Relaxed structures from a DFT study of Si substituting for Al at the coincidence interface of NiAl(110) with O-terminated α-quartz SiO2(0001)

They can include metastable forms and reference structures, such as a clean host or a free molecule. Learned potentials proposed many of the starting structures, and made any amorphous part.

A periodic cell (Al63Ni64Si), relaxed in r2SCAN:
128
Lattice="11.455 0 0 0 11.455 0 0 0 11.455" pbc="T T T"
Ni 0.045 0.039 0.046
Ni 2.821 0.039 0.046
Ni 0.044 2.815 0.045
Ni 2.821 2.815 0.046
Ni 5.727 2.859 0.001
Ni 8.593 2.859 0.002
Ni 0 5.722 0.002
Ni 2.865 5.722 0.002
Ni 5.724 5.719 0.002
Ni 8.596 5.718 0.002
Ni 0 8.588 0.001
Ni 2.865 8.588 0.001
Ni 5.724 8.591 0.002
Ni 8.596 8.591 0.002
Ni 5.728 11.45 0.001
Ni 8.593 11.45 0.002
Si 1.433 1.427 1.434
Al 4.32 1.427 1.434
Al 7.16 1.427 1.434
Al 10 1.427 1.434
Al 1.433 4.314 1.434
Al 4.291 4.285 1.434
Al 7.16 4.291 1.434
Al 10.029 4.285 1.434
Al 1.433 7.155 1.434
Al 4.296 7.155 1.434
Al 7.16 7.155 1.434
Al 10.024 7.154 1.434
Al 1.432 9.995 1.434
Al 4.291 10.024 1.434
Al 7.16 10.018 1.434
Al 10.029 10.024 1.434
Ni 0.045 0.039 2.822
Ni 2.821 0.039 2.822
Ni 0.044 2.815 2.821
Ni 2.821 2.816 2.822
Ni 5.727 2.859 2.866
Ni 8.593 2.859 2.866
Ni 0 5.722 2.866
Ni 2.865 5.722 2.866
Ni 5.724 5.719 2.866
Ni 8.596 5.718 2.865
Ni 0 8.588 2.866
Ni 2.865 8.588 2.866
Ni 5.724 8.591 2.865
Ni 8.596 8.591 2.865
Ni 5.727 11.45 2.866
Ni 8.593 11.45 2.866
Al 1.433 1.427 4.321
Al 4.291 1.427 4.292
Al 7.16 1.427 4.298
Al 10.03 1.427 4.292
Al 1.433 4.285 4.292
Al 4.287 4.281 4.288
Al 7.16 4.291 4.297
Al 10.033 4.281 4.288
Al 1.433 7.155 4.298
Al 4.296 7.155 4.297
Al 7.16 7.155 4.295
Al 10.024 7.155 4.298
Al 1.432 10.024 4.292
Al 4.287 10.028 4.288
Al 7.16 10.018 4.297
Al 10.033 10.028 4.288
Ni 0 2.859 5.729
Ni 2.865 2.859 5.728
Ni 5.724 2.859 5.725
Ni 8.596 2.859 5.725
Ni 0.001 5.718 5.725
Ni 2.865 5.719 5.725
Ni 5.727 5.722 5.728
Ni 8.593 5.722 5.728
Ni 0.001 8.591 5.725
Ni 2.864 8.591 5.725
Ni 5.727 8.588 5.729
Ni 8.593 8.587 5.729
Ni 0 11.45 5.729
Ni 2.865 11.45 5.728
Ni 5.724 11.45 5.725
Ni 8.596 11.45 5.725
Al 1.433 1.427 7.161
Al 4.297 1.427 7.161
Al 7.16 1.427 7.161
Al 10.024 1.427 7.161
Al 1.433 4.291 7.161
Al 4.296 4.29 7.161
Al 7.16 4.288 7.161
Al 10.024 4.291 7.161
Al 1.433 7.155 7.161
Al 4.293 7.155 7.161
Al 7.16 7.155 7.161
Al 10.027 7.155 7.161
Al 1.432 10.018 7.161
Al 4.296 10.018 7.162
Al 7.16 10.021 7.161
Al 10.024 10.019 7.161
Ni 0 2.859 8.594
Ni 2.865 2.86 8.594
Ni 5.724 2.859 8.598
Ni 8.596 2.859 8.597
Ni 0.001 5.718 8.597
Ni 2.864 5.718 8.597
Ni 5.727 5.722 8.594
Ni 8.593 5.721 8.594
Ni 0 8.591 8.597
Ni 2.864 8.591 8.598
Ni 5.727 8.587 8.594
Ni 8.593 8.587 8.594
Ni 0 11.45 8.594
Ni 2.865 11.45 8.594
Ni 5.724 11.45 8.597
Ni 8.596 11.451 8.597
Al 1.433 1.427 10.001
Al 4.291 1.427 10.031
Al 7.16 1.427 10.025
Al 10.029 1.427 10.031
Al 1.433 4.285 10.031
Al 4.287 4.281 10.034
Al 7.16 4.291 10.025
Al 10.033 4.281 10.035
Al 1.432 7.154 10.025
Al 4.296 7.155 10.025
Al 7.16 7.155 10.028
Al 10.024 7.154 10.025
Al 1.433 10.024 10.031
Al 4.287 10.028 10.034
Al 7.16 10.018 10.025
Al 10.033 10.028 10.034

A periodic cell (Al91Ni92O96Si41), relaxed in r2SCAN with the first 54 atoms held:
320
Lattice="8.5906 0 0 0 20.2483 0 -0.2055 -1.1179 22.9978" pbc="T T T"
Al 0.323 1.729 0.011
Al 5.979 9.548 0.025
Al 0.394 13.598 -0.001
Ni 4.376 11.595 0.145
Ni 4.623 15.631 0.084
Ni 7.573 15.771 0.084
Al 6.074 5.73 0.183
Ni 1.766 19.882 0.2
Ni 4.412 19.917 0.238
Ni 7.407 20.069 0.189
Ni 7.306 3.6 0.286
Ni 2.131 4.267 0.263
Ni 1.568 7.398 0.301
Ni 7.726 11.599 0.334
Ni 4.506 3.777 0.377
Ni 7.671 7.635 0.387
Ni 3.167 9.546 0.438
Ni 1.755 11.624 0.533
O 2.204 10.683 20.132
Si 1.721 12.199 20.113
Si 6.151 -0.818 20.418
Si 1.805 7.101 20.401
Si 5.924 9.851 20.381
Si 6.051 14.707 20.443
Si 1.688 17.089 20.406
Si 5.831 4.633 20.533
Si 1.35 2.234 20.606
O 5.475 0.411 21.19
O 1.165 8.38 21.202
O 6.087 8.532 21.294
O 2.344 15.921 21.348
O 1.01 3.581 21.419
O 5.422 11.062 21.354
O 6.557 13.489 21.383
O 5.229 15.69 21.448
O 6.41 18.176 21.432
O 2.326 6.003 21.451
Al 2.36 9.73 21.535
O 0.728 17.831 21.503
O 6.87 3.853 21.569
O 1.46 12.817 21.64
O 1.416 0.973 21.668
O 4.889 5.296 21.715
Al -0.101 4.444 22.546
Al 3.287 5 22.596
Al 5.874 12.322 22.563
Al 5.809 16.915 22.613
Al 5.644 0.659 22.918
Al 0.334 8.46 22.94
Al 3.006 16.685 22.894
Al 0.069 16.781 22.876
Al 2.833 0.674 22.972
Al 2.891 12.56 22.989
Ni 1.487 14.754 22.977
Ni 4.699 13.737 1.826
Ni 4.66 17.795 1.836
Ni 7.374 17.818 1.772
Ni 7.426 13.742 1.924
Al 3.175 15.749 1.944
Ni 1.737 17.771 1.903
Ni 7.423 1.654 2.006
Al 0.362 3.659 2.034
Al 0.327 15.74 1.971
Al 6.058 15.764 1.98
Al 0.27 19.826 2.042
Ni 1.72 1.563 2.064
Ni 4.565 1.614 2.073
Ni 4.494 5.676 2.066
Ni 7.557 5.658 2.065
Al 3.198 7.74 2.056
Al 6.006 7.653 2.082
Ni 7.48 9.665 2.057
Al 6.047 11.715 2.07
Ni 1.756 13.711 2.099
Al 3.123 19.819 2.12
Al 6.001 19.869 2.057
Al 6.002 3.666 2.203
Ni 1.766 5.707 2.183
Ni 4.72 9.713 2.191
Al 3.114 3.599 2.253
Al 0.373 7.707 2.265
Ni 1.693 9.729 2.313
Al 0.283 11.724 2.32
Al 3.269 11.696 2.251
Al 0.271 17.776 3.918
Al 3.183 17.78 3.941
Ni 1.751 15.757 3.96
Ni 4.62 15.783 3.989
Ni 7.455 15.761 4.009
Al 6.037 17.797 3.96
Al 0.28 1.603 4.09
Al 3.138 1.593 4.137
Al 6.035 1.606 4.105
Ni 7.496 3.63 4.114
Al 6.033 5.646 4.104
Al 0.317 5.655 4.142
Ni 4.606 7.661 4.083
Ni 7.441 7.66 4.102
Al 0.296 13.759 4.115
Al 3.219 13.756 4.083
Al 6.031 13.758 4.053
Ni 1.685 19.818 4.069
Ni 4.597 19.813 4.055
Ni 7.459 19.818 4.052
Ni 1.68 3.622 4.186
Ni 4.588 3.62 4.169
Al 3.161 5.653 4.168
Ni 1.8 7.693 4.168
Al 0.288 9.712 4.216
Al 3.213 9.707 4.201
Al 6.065 9.7 4.159
Ni 1.776 11.726 4.241
Ni 4.663 11.724 4.219
Ni 7.422 11.754 4.224
Ni 1.719 17.814 5.89
Al 3.138 15.775 6.042
Ni 4.572 17.811 5.994
Ni 7.49 17.765 5.979
Ni 4.61 1.631 6.137
Ni 4.61 5.629 6.149
Ni 7.491 5.674 6.132
Al 6.028 7.673 6.124
Al 0.358 15.763 6.051
Al 6.03 15.774 6.057
Al 0.285 19.825 6.097
Al 3.133 19.846 6.069
Al 6.041 19.823 6.058
Ni 1.671 1.608 6.19
Ni 7.48 1.601 6.173
Al 0.291 3.647 6.224
Al 3.122 3.63 6.17
Al 6.069 3.626 6.169
Ni 1.706 5.682 6.184
Al 0.313 7.701 6.153
Al 3.196 7.682 6.161
Ni 1.749 9.734 6.222
Ni 4.634 9.706 6.221
Ni 7.46 9.718 6.172
Al 0.297 11.743 6.247
Al 3.207 11.734 6.224
Al 6.05 11.761 6.249
Ni 1.77 13.733 6.151
Ni 4.611 13.765 6.162
Ni 7.464 13.768 6.183
Ni 4.478 15.817 8.046
Ni 7.593 15.786 8.035
Al 0.356 17.8 7.966
Al 3.08 17.834 7.955
Al 6.029 17.781 7.963
Ni 4.577 19.814 8.01
Al 6.046 1.546 8.142
Al 3.16 1.606 8.109
Ni 4.559 3.631 8.144
Al 3.156 5.663 8.14
Al 6.091 5.658 8.089
Ni 1.78 7.705 8.139
Ni 7.442 7.71 8.101
Ni 7.466 19.815 8.115
Ni 1.689 -0.371 8.187
Al 0.268 5.708 8.242
Ni 4.615 7.671 8.161
Al 0.285 9.719 8.198
Al 3.193 9.695 8.202
Al 6.073 9.723 8.172
Al 3.214 13.746 8.207
Al 0.37 13.755 8.168
Al 0.261 1.615 8.257
Ni 7.518 3.636 8.306
Ni 1.716 3.651 8.293
Ni 1.799 11.743 8.271
Ni 4.63 11.723 8.274
Al 5.963 13.859 8.255
Ni 1.787 15.738 8.306
Ni 7.397 11.804 8.359
Ni 6.075 15.88 9.85
Ni 4.545 17.792 9.764
Ni 7.462 17.878 9.796
Ni 4.687 5.677 9.947
Ni 1.827 1.632 10.048
Ni 4.612 1.683 10.003
Si 5.923 3.644 10.001
Ni 1.781 5.672 10.025
Ni 4.689 9.651 10.028
Ni 7.5 13.84 9.963
Ni 1.695 17.873 9.971
Ni 0.285 7.614 10.055
Ni 7.451 9.62 10.098
Ni 1.705 9.701 10.054
Ni 1.803 13.671 10.124
Ni 5.913 -0.474 10.163
Al 3.293 -0.412 10.198
Ni 7.312 1.765 10.179
Ni 7.346 5.508 10.165
Al 6.117 7.656 10.213
Al 0.308 11.767 10.328
Al 0.243 15.927 10.303
Al 0.095 -0.329 10.352
Al 3.155 7.679 10.403
Al 3.249 11.616 10.355
Al 3.286 15.855 10.377
Al 3.244 3.699 10.484
Al 0.428 3.614 10.636
Al 6.039 11.755 10.567
O 4.561 12.359 11.627
O 7.632 11.297 11.693
O 3.145 14.554 11.652
Al 6.004 17.59 11.674
O 0.148 15.35 11.984
Al 5.505 0.806 12.127
Al 0.935 8.015 12.196
Al 1.372 18.414 12.212
O 0.268 -0.404 12.29
O 3.67 4.14 12.252
O 0.663 4.176 12.345
Al 5.281 5.332 12.283
O 7.077 5.558 12.305
O 2.766 7.937 12.275
O 4.561 17.212 12.613
O 7.057 1.439 12.675
Si 3.934 13.522 12.65
O 7.198 17.37 12.923
O 2.791 19.206 12.851
O 4.397 1.689 13.127
O 4.975 6.8 13.131
O 0.477 9.42 13.081
Si 8.353 5.176 13.198
Si 8.154 10.717 13.171
Si 8.195 16.177 13.23
Si 8.249 0.657 13.391
Si 4.008 3.156 13.509
Si 3.829 7.8 13.522
O 5.115 14.29 13.473
Si 3.983 18.38 13.518
O 0.624 6.601 13.697
O 2.948 12.726 13.7
O 0.981 17.196 13.677
O 0.403 11.951 13.817
O 5.222 19.468 13.768
O 0.769 1.685 13.945
O 5.307 4.138 13.949
O 4.434 9.238 13.964
O 6.817 10.381 13.99
O 7.561 15.152 14.326
O 7.795 4.592 14.62
O 7.646 -0.187 14.657
O 2.912 3.096 14.687
Si 1.758 12.171 14.683
O 2.989 7.173 14.755
Si 6.087 14.579 14.757
Si 5.711 9.635 14.877
O 3.366 17.715 14.876
Si 6.157 -0.608 15.117
Si 1.818 17.338 15.133
Si 1.723 2.098 15.175
Si 6.317 4.385 15.236
Si 1.46 6.935 15.159
O 2.043 10.759 15.45
O 6.231 13.168 15.525
O 6.292 8.292 15.583
O 1.61 15.893 15.737
O 2.238 0.718 15.831
O 0.95 8.307 15.84
O 1.501 13.274 15.835
O 5.462 15.672 15.781
O 6.137 18.251 15.897
O 5.464 0.557 15.983
O 5.823 5.692 16.027
O 5.28 10.699 16.001
O 1.178 18.506 16.025
O 6.232 3.079 16.145
O 1.407 5.653 16.12
O 0.973 2.979 16.31
Si 1.554 9.662 16.552
Si 5.728 12.11 16.641
Si 6.054 7.151 16.7
Si 1.554 14.615 16.712
Si 1.731 -0.441 16.835
Si 5.768 16.931 16.755
Si 5.683 1.804 16.973
Si 1.242 4.364 17.096
O 2.841 9.257 17.434
O 4.405 12.629 17.396
O 0.375 10.253 17.49
O 4.265 2.186 17.649
O 7.391 7.048 17.613
O 4.766 7.491 17.601
O 0.207 14.708 17.603
O 2.892 14.717 17.607
O 3.008 -0.848 17.717
O 0.49 0.091 17.702
O 6.937 11.918 17.674
O 7.087 16.69 17.661
O 4.437 17.17 17.651
O 2.586 4.212 18.019
O -0.106 4.63 17.959
O 6.777 1.406 18.066
Si 3.868 8.541 18.445
Si 3.851 13.722 18.437
Si 8.057 11.128 18.51
Si 8.157 15.866 18.538
Si 3.884 18.371 18.597
Si 3.607 3.166 18.749
Si 7.955 5.982 18.686
Si 8.06 0.739 18.76
O 0.818 16.736 19.085
O 4.817 9.602 19.201
O 0.368 12.272 19.238
O 5.116 14.407 19.155
O 5.211 19.07 19.155
O 0.65 6.57 19.43
O 0.193 1.949 19.537
O 4.851 3.884 19.506
O 3.05 7.687 19.556
O 7.33 10.207 19.624
O 2.924 13.101 19.579
O 6.744 5.65 19.698
O 7.598 -0.407 19.79
O 2.772 2.324 19.842
O 2.958 17.916 19.836
O 7.418 15.329 19.856

A periodic cell (Al91Ni92O96Si41), relaxed in r2SCAN with the first 54 atoms held:
320
Lattice="8.5906 0 0 0 20.2483 0 -0.2055 -1.1179 22.9978" pbc="T T T"
Al 0.323 1.729 0.011
Al 5.979 9.548 0.025
Al 0.394 13.598 -0.001
Ni 4.376 11.595 0.145
Ni 4.623 15.631 0.084
Ni 7.573 15.771 0.084
Al 6.074 5.73 0.183
Ni 1.766 19.882 0.2
Ni 4.412 19.917 0.238
Ni 7.407 20.069 0.189
Ni 7.306 3.6 0.286
Ni 2.131 4.267 0.263
Ni 1.568 7.398 0.301
Ni 7.726 11.599 0.334
Ni 4.506 3.777 0.377
Ni 7.671 7.635 0.387
Ni 3.167 9.546 0.438
Ni 1.755 11.624 0.533
O 2.204 10.683 20.132
Si 1.721 12.199 20.113
Si 6.151 -0.818 20.418
Si 1.805 7.101 20.401
Si 5.924 9.851 20.381
Si 6.051 14.707 20.443
Si 1.688 17.089 20.406
Si 5.831 4.633 20.533
Si 1.35 2.234 20.606
O 5.475 0.411 21.19
O 1.165 8.38 21.202
O 6.087 8.532 21.294
O 2.344 15.921 21.348
O 1.01 3.581 21.419
O 5.422 11.062 21.354
O 6.557 13.489 21.383
O 5.229 15.69 21.448
O 6.41 18.176 21.432
O 2.326 6.003 21.451
Al 2.36 9.73 21.535
O 0.728 17.831 21.503
O 6.87 3.853 21.569
O 1.46 12.817 21.64
O 1.416 0.973 21.668
O 4.889 5.296 21.715
Al -0.101 4.444 22.546
Al 3.287 5 22.596
Al 5.874 12.322 22.563
Al 5.809 16.915 22.613
Al 5.644 0.659 22.918
Al 0.334 8.46 22.94
Al 3.006 16.685 22.894
Al 0.069 16.781 22.876
Al 2.833 0.674 22.972
Al 2.891 12.56 22.989
Ni 1.487 14.754 22.977
Ni 4.697 13.731 1.827
Ni 4.661 17.79 1.837
Ni 7.374 17.813 1.774
Ni 7.426 13.736 1.921
Al 3.175 15.745 1.941
Ni 1.738 17.769 1.903
Ni 7.423 1.648 2.008
Al 0.362 3.652 2.036
Al 0.327 15.735 1.969
Al 6.058 15.759 1.977
Al 0.269 19.82 2.047
Ni 1.721 1.557 2.067
Ni 4.567 1.608 2.078
Ni 4.497 5.672 2.065
Ni 7.557 5.65 2.064
Al 6.011 7.648 2.085
Al 3.198 7.734 2.053
Ni 7.482 9.664 2.057
Al 6.046 11.709 2.067
Ni 1.758 13.707 2.096
Al 3.125 19.813 2.124
Al 6.002 19.862 2.062
Al 6.002 3.659 2.205
Ni 1.765 5.7 2.183
Ni 4.723 9.706 2.19
Al 3.116 3.591 2.253
Al 0.37 7.697 2.265
Ni 1.688 9.719 2.311
Al 0.285 11.717 2.317
Al 3.267 11.685 2.25
Al 0.271 17.766 3.919
Al 3.186 17.769 3.942
Al 6.029 13.746 4.045
Ni 1.753 15.746 3.955
Ni 7.455 15.749 4.003
Ni 4.619 15.768 3.982
Al 6.037 17.785 3.965
Al 0.281 1.588 4.095
Al 3.142 1.578 4.141
Al 6.036 1.59 4.111
Ni 7.494 3.612 4.12
Al 0.314 5.639 4.144
Al 6.039 5.633 4.108
Ni 4.609 7.65 4.073
Ni 7.447 7.646 4.109
Al 0.298 13.749 4.11
Al 3.217 13.742 4.08
Ni 1.688 19.806 4.078
Ni 4.6 19.8 4.065
Ni 7.458 19.805 4.066
Ni 1.68 3.608 4.182
Ni 4.594 3.608 4.173
Al 3.162 5.639 4.163
Ni 1.79 7.678 4.166
Al 0.286 9.698 4.218
Al 3.207 9.693 4.195
Al 6.071 9.686 4.161
Ni 1.77 11.713 4.242
Ni 4.663 11.709 4.215
Ni 7.424 11.747 4.215
Ni 1.724 17.79 5.885
Al 0.358 15.744 6.043
Al 3.139 15.752 6.037
Al 6.031 15.757 6.049
Ni 4.57 17.794 6.002
Ni 7.491 17.754 5.983
Ni 4.612 1.604 6.145
Ni 4.612 5.601 6.14
Al 6.038 7.644 6.125
Al 3.199 7.659 6.132
Al 0.295 19.804 6.114
Al 3.137 19.822 6.084
Al 6.034 19.805 6.082
Ni 1.679 1.581 6.188
Ni 7.48 1.569 6.175
Al 0.301 3.62 6.224
Al 3.124 3.607 6.171
Al 6.072 3.596 6.182
Ni 7.498 5.64 6.153
Ni 1.706 5.66 6.178
Al 0.303 7.674 6.171
Ni 1.734 9.709 6.227
Ni 4.632 9.68 6.198
Ni 7.473 9.687 6.187
Al 0.292 11.716 6.25
Al 3.206 11.712 6.22
Al 6.053 11.736 6.24
Ni 1.766 13.709 6.153
Ni 4.614 13.743 6.153
Ni 7.462 13.752 6.163
Ni 4.488 15.788 8.034
Ni 7.59 15.759 8.024
Al 0.358 17.772 7.957
Al 3.083 17.796 7.96
Al 6.034 17.76 7.965
Al 3.153 1.579 8.111
Al 3.169 5.633 8.126
Al 6.068 5.61 8.09
Ni 1.815 7.684 8.1
Ni 4.602 7.652 8.128
Al 6.059 9.695 8.138
Ni 4.553 19.788 8.058
Ni 7.471 19.792 8.131
Al 6.048 1.533 8.165
Al 0.281 1.584 8.247
Ni 4.543 3.6 8.152
Ni 7.412 7.65 8.173
Al 0.276 9.676 8.239
Al 3.197 9.684 8.181
Al 0.359 13.722 8.156
Al 3.217 13.719 8.2
Al 5.965 13.826 8.239
Ni 1.72 19.839 8.23
Ni 1.726 3.628 8.31
Ni 7.559 3.629 8.297
Al 0.289 5.693 8.261
Ni 1.79 11.72 8.267
Ni 4.637 11.697 8.271
Ni 1.781 15.701 8.287
Ni 7.388 11.753 8.365
Ni 6.082 15.836 9.847
Ni 4.554 17.752 9.766
Ni 7.474 17.831 9.794
Ni 7.499 13.799 9.946
Ni 4.566 1.596 10.002
Ni 1.839 5.655 10.023
Ni 4.665 5.756 9.97
Ni 0.411 7.644 10.042
Ni 4.688 9.621 10.017
Ni 1.683 17.807 9.955
Ni 1.838 1.591 10.061
Al 5.977 3.636 10.076
Ni 7.3 5.773 10.15
Si 5.946 7.683 10.088
Ni 7.345 9.463 10.101
Ni 1.761 9.728 10.055
Ni 1.789 13.639 10.108
Ni 7.376 1.668 10.162
Ni 5.925 19.733 10.169
Al 0.125 -0.384 10.34
Al 3.273 11.623 10.347
Al 0.294 11.721 10.324
Al 0.241 15.861 10.313
Al 3.305 -0.498 10.428
Al 3.121 7.695 10.431
Al 3.29 15.808 10.351
Al 3.259 3.674 10.495
Al 0.387 3.624 10.57
Al 6.055 11.698 10.583
O 4.582 12.342 11.626
O 7.634 11.313 11.71
O 3.166 14.534 11.652
Al 6.012 17.51 11.662
O 0.199 15.34 12.019
Al 5.542 0.884 12.09
Al 0.96 8.047 12.211
Al 1.37 18.368 12.176
O 0.324 -0.422 12.309
O 3.655 4.148 12.265
O 0.641 4.222 12.269
Al 5.267 5.411 12.296
O 7.068 5.62 12.297
O 2.783 7.976 12.307
O 2.918 19.209 12.54
O 7.121 1.45 12.622
Si 3.961 13.511 12.65
O 4.618 17.174 12.689
O 7.239 17.378 12.895
O 0.464 9.437 13.094
O 4.465 1.724 13.162
Si 8.352 5.208 13.164
O 4.968 6.825 13.211
Si 8.159 10.746 13.186
Si 8.218 16.182 13.236
Si 8.288 0.664 13.374
Si 4.03 18.435 13.436
Si 4.026 3.183 13.523
O 5.149 14.279 13.467
Si 3.833 7.845 13.562
O 0.635 6.622 13.687
O 2.981 12.719 13.708
O 1 17.238 13.677
O 5.247 19.52 13.726
O 0.425 11.975 13.818
O 0.802 1.703 13.923
O 5.311 4.182 13.952
O 4.444 9.284 13.988
O 6.828 10.427 14.021
O 7.575 15.185 14.349
O 7.658 -0.151 14.646
O 7.811 4.598 14.584
O 2.933 3.099 14.704
Si 1.779 12.187 14.689
O 2.974 7.237 14.792
Si 6.096 14.6 14.761
O 3.303 17.94 14.802
Si 5.724 9.67 14.899
Si 6.165 -0.575 15.092
Si 1.825 17.393 15.132
Si 1.734 2.108 15.175
Si 6.34 4.407 15.226
Si 1.446 6.961 15.165
O 2.042 10.775 15.463
O 6.247 13.202 15.549
O 6.305 8.324 15.598
O 1.73 15.92 15.695
O 2.22 0.708 15.817
O 1.529 13.308 15.827
O 5.449 15.705 15.761
O 0.917 8.326 15.851
O 6.142 18.272 15.855
O 5.471 0.575 15.976
O 5.867 5.713 16.031
O 5.288 10.728 16.027
O 6.249 3.095 16.13
O 1.401 5.668 16.111
O 1.152 18.494 16.083
O 0.978 2.989 16.306
Si 1.539 9.677 16.559
Si 6.065 7.176 16.706
Si 5.726 12.143 16.658
Si 1.577 14.659 16.691
Si 5.758 16.968 16.732
Si 1.71 -0.424 16.851
Si 5.682 1.829 16.961
Si 1.238 4.379 17.089
O 2.822 9.262 17.444
O 4.389 12.665 17.384
O 0.358 10.28 17.486
O 0.201 14.784 17.531
O 4.258 2.217 17.623
O 7.39 7.08 17.637
O 4.76 7.501 17.589
O 2.876 14.748 17.641
O 4.408 17.222 17.596
O 0.464 0.13 17.689
O 6.921 11.955 17.708
O 7.055 16.728 17.67
O 2.983 -0.804 17.751
O -0.117 4.645 17.942
O 2.577 4.231 18.02
O 6.753 1.432 18.078
Si 3.862 8.546 18.443
Si 3.84 13.739 18.446
Si 8.048 11.148 18.518
Si 8.143 15.894 18.521
Si 3.872 18.392 18.592
Si 3.6 3.179 18.741
Si 7.952 5.991 18.687
Si 8.04 0.761 18.763
O 0.804 16.75 19.088
O 4.817 9.602 19.2
O 0.37 12.288 19.239
O 5.108 14.42 19.16
O 5.209 19.067 19.156
O 0.651 6.563 19.434
O 0.18 1.96 19.547
O 4.845 3.886 19.507
O 3.05 7.686 19.555
O 7.33 10.215 19.628
O 2.929 13.098 19.586
O 6.741 5.65 19.697
O 7.592 -0.401 19.782
O 2.764 2.324 19.825
O 7.417 15.313 19.829
O 2.961 17.905 19.828
